Relaxed structures from a DFT study of the aqueous cleavage of the Si-Ge bond of Si(GeH3)(OH)2-GeH3 (a cluster model of SiGe) by HF with HCl; 3 further explicit waters, its parts already together

They can include metastable forms and fragments. Learned potentials proposed many of the starting structures.

The reactants' complex (1 Cl, 1 F, 2 Ge, 16 H, 5 O and 1 Si atoms, singlet), relaxed in B3LYP-D4 in a continuum of water:
26
pbc="F F F"
O 0.68 1.86 -0.45
Si 1.481 0.384 -0.395
O 0.261 -0.718 -0.145
Ge 2.867 0.252 1.551
Ge 2.592 0 -2.485
F -2.432 1.278 1.883
Cl -2.215 -0.775 -1.974
O -3.062 -2.335 0.617
O -1.353 -0.949 1.917
O -1.984 1.838 -0.365
H 1.151 2.655 -0.749
H -0.629 -0.858 1.221
H 3.917 1.38 1.532
H 3.604 -1.1 1.606
H 2.007 0.401 2.824
H 1.574 -0.042 -3.643
H 3.354 -1.34 -2.447
H 3.605 1.129 -2.763
H -2.222 1.582 0.721
H -0.455 -0.811 -0.831
H -2.888 -1.95 -0.277
H -2.844 -3.278 0.538
H -1.802 -0.019 1.971
H -2.049 -1.57 1.472
H -0.993 1.963 -0.415
H -2.165 1.024 -0.916

The products' complex (1 Cl, 1 F, 2 Ge, 16 H, 5 O and 1 Si atoms, singlet), relaxed in B3LYP-D4 in a continuum of water:
26
pbc="F F F"
O 0.592 1.48 0.734
Si -0.469 1.961 -0.441
O -1.893 1.251 -0.097
Ge 0.197 1.473 -2.672
Ge 2.602 -1.209 -0.329
F -0.626 3.567 -0.262
Cl -2.874 1.05 2.769
O -0.636 -2.385 1.408
O -0.194 -0.244 2.592
O -1.923 -1.501 -0.772
H 1.538 1.69 0.667
H -2.266 1.243 0.832
H -0.436 2.499 -3.63
H 1.729 1.545 -2.778
H -0.282 0.06 -3.043
H 3.584 -2.177 -1.014
H 3.183 0.215 -0.368
H 2.402 -1.64 1.135
H -1.366 -1.553 -1.565
H -1.994 -0.539 -0.587
H 0.206 -2.79 1.142
H -0.36 -1.177 2.094
H 0.231 0.37 1.924
H -1.11 0.161 2.764
H 1.254 -1.238 -1.063
H -1.088 -2.116 0.558

An intermediate (1 Cl, 1 F, 2 Ge, 16 H, 5 O and 1 Si atoms, singlet), relaxed in B3LYP-D4 in a continuum of water:
26
pbc="F F F"
O 1.482 -0.073 -0.268
Si -0.022 -0.101 -1.097
O -1.365 -0.629 -0.167
Ge -0.292 0.983 -3.245
Ge 0.389 -2.382 -2.091
F -0.309 1.492 -0.409
Cl 0.433 -1.634 3.652
O -1.675 -0.016 2.288
O 1.697 0.628 2.172
O -0.359 2.234 2.117
H 2.049 -0.848 -0.401
H -1.587 -0.264 1.284
H -1.695 1.625 -3.391
H 0.732 2.132 -3.435
H -0.114 0.029 -4.452
H 1.632 -2.405 -3.033
H 0.623 -3.597 -1.135
H -0.777 -2.852 -3.013
H -0.396 2.252 1.133
H -1.602 -1.563 -0.266
H -1.298 0.917 2.363
H 1.012 1.362 2.283
H 1.345 -0.163 2.705
H 1.646 0.356 1.171
H -0.522 3.132 2.445
H -1.024 -0.616 2.79

An intermediate (1 Cl, 1 F, 2 Ge, 16 H, 5 O and 1 Si atoms, singlet), relaxed in B3LYP-D4 in a continuum of water:
26
pbc="F F F"
O -0.821 -0.55 -0.968
Si -1.98 0.36 -0.268
O -1.381 0.814 1.213
Ge -2.673 2.169 -1.646
Ge -0.034 -3.299 0.46
F -3.25 -0.597 0.052
Cl 1.849 3.052 -0.585
O 1.609 0.206 -1.459
O 2.491 -0.818 0.781
O 1.158 1.24 1.669
H -0.603 -1.484 -0.539
H 2.069 -0.258 -0.683
H -3.583 3.11 -0.836
H -3.446 1.616 -2.855
H -1.434 2.938 -2.13
H -0.802 -3.881 1.725
H 1.388 -3.197 1.204
H 0.275 -4.701 -0.223
H 1.408 1.932 0.962
H -1.93 1.342 1.818
H 0.625 -0.043 -1.354
H 1.681 0.4 1.434
H 3.434 -0.891 1.006
H 2.09 -1.703 0.949
H 0.174 1.042 1.535
H 1.688 1.203 -1.263

An intermediate (1 Cl, 1 F, 2 Ge, 16 H, 5 O and 1 Si atoms, singlet), relaxed in B3LYP-D4 in a continuum of water:
26
pbc="F F F"
O 0.874 -0.201 1.406
Si -0.575 0.694 1.316
O -0.695 -0.033 -0.574
Ge -2.633 -0.434 1.797
Ge -0.481 2.884 0.338
F -0.409 1.251 2.932
Cl 2.316 -3.42 -1.293
O -0.64 -2.654 -0.641
O 2.558 -0.608 -0.46
O 1.324 0.873 -2.22
H 1.309 -0.147 2.273
H -0.033 0.297 -1.229
H -3.267 -1.175 0.601
H -2.419 -1.463 2.931
H -3.672 0.588 2.315
H -0.727 3.987 1.389
H 0.909 3.147 -0.29
H -1.523 3.065 -0.789
H 1.469 1.831 -2.148
H 1.891 -0.473 0.315
H -0.683 -1.04 -0.639
H 0.27 -2.959 -0.88
H 2.201 -0.038 -1.215
H 2.494 -1.588 -0.758
H 1.364 0.663 -3.168
H -1.224 -3.045 -1.309
